Relaxed surfaces of HoGaO3 (P63cm)

Miller indices refer to the conventional cell with roughly a = 6.0 Å, c = 11.6 Å. A slab's termination, or an adsorbate's site, needn't be the most stable one. Unless it was free, the lattice is the bulk crystal's, which may come from another functional.

A (11-20) slab with OH added as an adsorbate (18 Ga, 1 H, 18 Ho and 55 O atoms, net moment 1 μB), relaxed in r2SCAN with the first 51 atoms held:
92
Lattice="10.4208 0 0 0 11.5968 0 0 0 23.6948" pbc="T T F"
O 0 1.515 6.415
O 3.363 4.93 6.547
O 7.058 4.93 6.547
O 3.579 1.381 6.599
O 6.842 1.381 6.599
O 0 5.055 6.678
Ga 3.47 3.162 6.922
Ga 6.95 3.162 6.922
Ga 0 3.273 6.905
Ho 5.21 0.084 7.59
Ho 1.707 0.607 7.592
Ho 8.713 0.607 7.592
Ho 5.21 5.691 7.632
Ho 1.763 6.236 7.597
Ho 8.658 6.236 7.597
O 1.737 8.617 7.727
O 8.684 8.617 7.727
O 1.732 2.998 7.81
O 8.689 2.998 7.81
O 5.21 3.387 7.825
O 5.21 9.381 7.768
O 0 10.892 8.309
O 3.674 7.034 8.462
O 6.747 7.034 8.462
Ga 0 8.943 8.469
Ga 3.467 8.992 8.486
Ga 6.954 8.992 8.486
O 3.267 10.935 8.592
O 7.154 10.935 8.592
O 0 6.965 8.737
O 5.21 1.273 9.444
O 1.886 5.07 9.531
O 8.534 5.07 9.531
O 1.582 1.295 9.689
O 8.839 1.295 9.689
Ga 1.74 3.191 9.756
Ga 5.21 3.173 9.773
Ga 8.681 3.191 9.756
O 5.21 5.054 9.797
O 3.471 8.757 10.521
O 6.95 8.757 10.521
O 0 9.248 10.508
Ho 3.467 0.481 10.602
Ho 6.953 0.481 10.602
Ho 0 5.787 10.618
Ho 3.467 6.279 10.593
Ho 6.953 6.279 10.593
Ho 0 11.585 10.577
O 3.471 2.959 10.674
O 6.95 2.959 10.674
O 0 3.45 10.687
Ga 8.713 8.955 11.421
O 5.225 10.871 11.409
O 1.574 7.095 11.512
O 8.827 7.08 11.502
Ga 1.761 8.99 11.486
Ga 5.214 8.97 11.451
O 8.513 10.822 11.53
O 1.847 10.889 11.694
O 5.214 7.054 11.75
O 10.239 1.177 12.578
O 3.265 5.106 12.567
O 7.175 5.125 12.625
O 3.689 1.246 12.709
Ga 0.058 3.141 12.672
Ga 3.465 3.182 12.678
Ga 6.889 3.17 12.664
O 6.925 1.216 12.83
O 10.401 5.087 12.887
O 8.935 8.965 13.33
O 1.744 2.8 13.427
O 8.684 3.11 13.403
O 5.199 3.548 13.406
O 1.828 8.759 13.435
O 5.091 9.186 13.353
Ho 1.757 0.442 13.638
Ho 5.196 5.853 13.588
Ho 1.73 6.387 13.613
Ho 8.718 6.532 13.619
Ho 8.659 11.416 13.612
Ho 5.187 11.497 13.574
Ga 0.14 9.02 14.317
Ga 3.537 8.956 14.504
O 3.574 7.07 14.596
O 6.838 7.148 14.599
O 0.124 10.807 14.64
O 3.325 10.806 14.603
O 6.955 10.605 14.718
O 0.036 7.262 14.822
Ga 6.384 8.885 14.781
O 4.931 8.942 16.028
H 4.828 8.077 16.44

A (11-20) slab with OH added as an adsorbate (18 Ga, 1 H, 18 Ho and 55 O atoms, net moment 1 μB), relaxed in r2SCAN with the first 51 atoms held:
92
Lattice="10.4208 0 0 0 11.5968 0 0 0 23.6948" pbc="T T F"
O 0 1.515 6.415
O 3.363 4.93 6.547
O 7.058 4.93 6.547
O 3.579 1.381 6.599
O 6.842 1.381 6.599
O 0 5.055 6.678
Ga 3.47 3.162 6.922
Ga 6.95 3.162 6.922
Ga 0 3.273 6.905
Ho 5.21 0.084 7.59
Ho 1.707 0.607 7.592
Ho 8.713 0.607 7.592
Ho 5.21 5.691 7.632
Ho 1.763 6.236 7.597
Ho 8.658 6.236 7.597
O 1.737 8.617 7.727
O 8.684 8.617 7.727
O 1.732 2.998 7.81
O 8.689 2.998 7.81
O 5.21 3.387 7.825
O 5.21 9.381 7.768
O 0 10.892 8.309
O 3.674 7.034 8.462
O 6.747 7.034 8.462
Ga 0 8.943 8.469
Ga 3.467 8.992 8.486
Ga 6.954 8.992 8.486
O 3.267 10.935 8.592
O 7.154 10.935 8.592
O 0 6.965 8.737
O 5.21 1.273 9.444
O 1.886 5.07 9.531
O 8.534 5.07 9.531
O 1.582 1.295 9.689
O 8.839 1.295 9.689
Ga 1.74 3.191 9.756
Ga 5.21 3.173 9.773
Ga 8.681 3.191 9.756
O 5.21 5.054 9.797
O 3.471 8.757 10.521
O 6.95 8.757 10.521
O 0 9.248 10.508
Ho 3.467 0.481 10.602
Ho 6.953 0.481 10.602
Ho 0 5.787 10.618
Ho 3.467 6.279 10.593
Ho 6.953 6.279 10.593
Ho 0 11.585 10.577
O 3.471 2.959 10.674
O 6.95 2.959 10.674
O 0 3.45 10.687
Ga 1.737 8.997 11.441
Ga 5.21 8.974 11.423
Ga 8.683 8.997 11.441
O 5.21 10.856 11.404
O 1.585 7.092 11.507
O 8.836 7.092 11.507
O 1.885 10.866 11.682
O 8.535 10.866 11.682
O 5.21 7.08 11.751
O 0 1.191 12.439
O 3.289 5.146 12.588
O 7.132 5.146 12.588
O 3.672 1.245 12.748
O 6.748 1.245 12.747
Ga 0 3.155 12.707
Ga 3.482 3.2 12.693
Ga 6.939 3.2 12.693
O 0 5.098 12.859
O 1.749 2.88 13.43
O 8.671 2.88 13.429
O 5.21 3.591 13.432
O 1.714 8.742 13.398
O 8.707 8.742 13.398
O 5.21 9.187 13.38
Ho 1.743 0.528 13.647
Ho 8.678 0.528 13.647
Ho 5.21 5.897 13.604
Ho 1.722 6.355 13.593
Ho 8.699 6.355 13.593
Ho 5.21 11.489 13.564
Ga 0 8.912 14.272
Ga 3.463 8.96 14.278
Ga 6.958 8.96 14.278
O 0 10.715 14.356
O 3.577 7.179 14.603
O 6.844 7.179 14.603
O 3.339 10.727 14.648
O 7.081 10.727 14.648
O 0 7.197 14.824
O -0.001 1.057 15.297
H -0.001 0.679 16.184

A (11-20) slab (18 Ga, 18 Ho and 54 O atoms), relaxed in r2SCAN with the first 51 atoms held:
90
Lattice="10.4208 0 0 0 11.5968 0 0 0 23.6948" pbc="T T F"
O 0 1.515 6.415
O 3.363 4.93 6.547
O 7.058 4.93 6.547
O 3.579 1.381 6.599
O 6.842 1.381 6.599
O 0 5.055 6.678
Ga 3.47 3.162 6.922
Ga 6.95 3.162 6.922
Ga 0 3.273 6.905
Ho 5.21 0.084 7.59
Ho 1.707 0.607 7.592
Ho 8.713 0.607 7.592
Ho 5.21 5.691 7.632
Ho 1.763 6.236 7.597
Ho 8.658 6.236 7.597
O 1.737 8.617 7.727
O 8.684 8.617 7.727
O 1.732 2.998 7.81
O 8.689 2.998 7.81
O 5.21 3.387 7.825
O 5.21 9.381 7.768
O 0 10.892 8.309
O 3.674 7.034 8.462
O 6.747 7.034 8.462
Ga 0 8.943 8.469
Ga 3.467 8.992 8.486
Ga 6.954 8.992 8.486
O 3.267 10.935 8.592
O 7.154 10.935 8.592
O 0 6.965 8.737
O 5.21 1.273 9.444
O 1.886 5.07 9.531
O 8.534 5.07 9.531
O 1.582 1.295 9.689
O 8.839 1.295 9.689
Ga 1.74 3.191 9.756
Ga 5.21 3.173 9.773
Ga 8.681 3.191 9.756
O 5.21 5.054 9.797
O 3.471 8.757 10.521
O 6.95 8.757 10.521
O 0 9.248 10.508
Ho 3.467 0.481 10.602
Ho 6.953 0.481 10.602
Ho 0 5.787 10.618
Ho 3.467 6.279 10.593
Ho 6.953 6.279 10.593
Ho 0 11.585 10.577
O 3.471 2.959 10.674
O 6.95 2.959 10.674
O 0 3.45 10.687
Ga 1.741 8.99 11.441
Ga 5.211 8.971 11.424
Ga 8.683 8.99 11.439
O 5.21 10.852 11.399
O 1.582 7.094 11.505
O 8.84 7.093 11.506
O 1.887 10.869 11.665
O 8.535 10.869 11.664
O 5.211 7.072 11.751
O 0.001 1.167 12.459
O 3.269 5.137 12.604
O 7.156 5.137 12.603
O 3.676 1.236 12.734
O 6.749 1.237 12.734
Ga 0.003 3.146 12.728
Ga 3.468 3.194 12.711
Ga 6.955 3.194 12.711
O 0.005 5.095 12.886
O 5.212 3.584 13.427
O 1.733 8.797 13.386
O 8.692 8.796 13.386
O 5.213 9.186 13.371
O 1.739 2.818 13.468
O 8.687 2.824 13.471
Ho 1.766 0.438 13.599
Ho 8.66 0.44 13.598
Ho 5.213 5.883 13.605
Ho 1.71 6.408 13.604
Ho 8.716 6.405 13.604
Ho 5.212 11.49 13.565
Ga 3.474 8.961 14.277
Ga 6.957 8.962 14.274
Ga 0.002 9.072 14.294
O 0.001 10.854 14.52
O 3.582 7.18 14.598
O 6.846 7.18 14.598
O 3.364 10.729 14.649
O 7.061 10.73 14.651
O 0.002 7.313 14.783

A (11-20) slab (18 Ga, 18 Ho and 54 O atoms), relaxed in HSE06+D4 with the first 51 atoms held:
90
Lattice="10.4208 0 0 0 11.5968 0 0 0 23.6948" pbc="T T F"
O 0 1.515 6.415
O 3.363 4.93 6.547
O 7.058 4.93 6.547
O 3.579 1.381 6.599
O 6.842 1.381 6.599
O 0 5.055 6.678
Ga 3.47 3.162 6.922
Ga 6.95 3.162 6.922
Ga 0 3.273 6.905
Ho 5.21 0.084 7.59
Ho 1.707 0.607 7.592
Ho 8.713 0.607 7.592
Ho 5.21 5.691 7.632
Ho 1.763 6.236 7.597
Ho 8.658 6.236 7.597
O 1.737 8.617 7.727
O 8.684 8.617 7.727
O 1.732 2.998 7.81
O 8.689 2.998 7.81
O 5.21 3.387 7.825
O 5.21 9.381 7.768
O 0 10.892 8.309
O 3.674 7.034 8.462
O 6.747 7.034 8.462
Ga 0 8.943 8.469
Ga 3.467 8.992 8.486
Ga 6.954 8.992 8.486
O 3.267 10.935 8.592
O 7.154 10.935 8.592
O 0 6.965 8.737
O 5.21 1.273 9.444
O 1.886 5.07 9.531
O 8.534 5.07 9.531
O 1.582 1.295 9.689
O 8.839 1.295 9.689
Ga 1.74 3.191 9.756
Ga 5.21 3.173 9.773
Ga 8.681 3.191 9.756
O 5.21 5.054 9.797
O 3.471 8.757 10.521
O 6.95 8.757 10.521
O 0 9.248 10.508
Ho 3.467 0.481 10.602
Ho 6.953 0.481 10.602
Ho 0 5.787 10.618
Ho 3.467 6.279 10.593
Ho 6.953 6.279 10.593
Ho 0 11.585 10.577
O 3.471 2.959 10.674
O 6.95 2.959 10.674
O 0 3.45 10.687
Ga 1.739 8.989 11.417
Ga 5.21 8.973 11.401
Ga 8.681 8.989 11.417
O 5.21 10.854 11.379
O 1.583 7.092 11.485
O 8.838 7.092 11.485
O 1.886 10.868 11.644
O 8.535 10.868 11.644
O 5.21 7.073 11.73
O 0 1.16 12.445
O 3.267 5.141 12.588
O 7.154 5.141 12.588
O 3.673 1.231 12.719
O 6.748 1.231 12.719
Ga 0 3.145 12.7
Ga 3.467 3.194 12.684
Ga 6.954 3.194 12.684
O 0 5.098 12.869
O 5.21 9.188 13.337
O 1.737 2.817 13.429
O 8.684 2.817 13.429
O 5.21 3.586 13.388
O 1.731 8.797 13.352
O 8.689 8.797 13.352
Ho 5.21 11.487 13.536
Ho 1.763 0.437 13.568
Ho 8.657 0.437 13.568
Ho 5.21 5.882 13.574
Ho 1.707 6.409 13.575
Ho 8.714 6.409 13.575
Ga 3.47 8.961 14.229
Ga 6.951 8.961 14.229
Ga 0 9.073 14.245
O 0 10.849 14.482
O 3.577 7.184 14.556
O 6.844 7.184 14.556
O 3.364 10.723 14.609
O 7.057 10.723 14.609
O 0 7.32 14.738

A (11-20) slab with OH added as an adsorbate (18 Ga, 1 H, 18 Ho and 55 O atoms, net moment 1 μB), relaxed in HSE06+D4 with the first 51 atoms held:
92
Lattice="10.4208 0 0 0 11.5968 0 0 0 23.6948" pbc="T T F"
O 0 1.515 6.415
O 3.363 4.93 6.547
O 7.058 4.93 6.547
O 3.579 1.381 6.599
O 6.842 1.381 6.599
O 0 5.055 6.678
Ga 3.47 3.162 6.922
Ga 6.95 3.162 6.922
Ga 0 3.273 6.905
Ho 5.21 0.084 7.59
Ho 1.707 0.607 7.592
Ho 8.713 0.607 7.592
Ho 5.21 5.691 7.632
Ho 1.763 6.236 7.597
Ho 8.658 6.236 7.597
O 1.737 8.617 7.727
O 8.684 8.617 7.727
O 1.732 2.998 7.81
O 8.689 2.998 7.81
O 5.21 3.387 7.825
O 5.21 9.381 7.768
O 0 10.892 8.309
O 3.674 7.034 8.462
O 6.747 7.034 8.462
Ga 0 8.943 8.469
Ga 3.467 8.992 8.486
Ga 6.954 8.992 8.486
O 3.267 10.935 8.592
O 7.154 10.935 8.592
O 0 6.965 8.737
O 5.21 1.273 9.444
O 1.886 5.07 9.531
O 8.534 5.07 9.531
O 1.582 1.295 9.689
O 8.839 1.295 9.689
Ga 1.74 3.191 9.756
Ga 5.21 3.173 9.773
Ga 8.681 3.191 9.756
O 5.21 5.054 9.797
O 3.471 8.757 10.521
O 6.95 8.757 10.521
O 0 9.248 10.508
Ho 3.467 0.481 10.602
Ho 6.953 0.481 10.602
Ho 0 5.787 10.618
Ho 3.467 6.279 10.593
Ho 6.953 6.279 10.593
Ho 0 11.585 10.577
O 3.471 2.959 10.674
O 6.95 2.959 10.674
O 0 3.45 10.687
Ga 5.214 8.971 11.427
Ga 8.712 8.954 11.403
O 5.225 10.874 11.391
O 1.575 7.092 11.495
O 8.825 7.078 11.487
Ga 1.761 8.989 11.464
O 8.514 10.822 11.512
O 5.214 7.054 11.73
O 1.847 10.887 11.673
O 10.239 1.176 12.564
Ga 0.07 3.135 12.649
Ga 6.874 3.173 12.642
O 3.262 5.107 12.55
O 7.17 5.121 12.609
O 3.689 1.244 12.693
Ga 3.464 3.182 12.659
O 6.927 1.222 12.815
O 10.399 5.078 12.87
O 8.933 8.962 13.301
O 5.092 9.189 13.317
O 1.749 2.794 13.4
O 8.683 3.115 13.391
O 5.192 3.552 13.383
O 1.825 8.756 13.402
Ho 5.188 11.495 13.546
Ho 1.758 0.438 13.609
Ho 5.193 5.853 13.558
Ho 1.728 6.387 13.586
Ho 8.716 6.528 13.592
Ho 8.661 11.411 13.584
Ga 0.139 9.016 14.271
Ga 3.538 8.954 14.454
O 3.571 7.072 14.554
O 6.839 7.149 14.555
O 0.123 10.8 14.6
O 3.326 10.799 14.558
Ga 6.383 8.882 14.734
O 6.955 10.597 14.674
O 0.034 7.263 14.779
O 4.93 8.925 15.977
H 4.818 8.056 16.371
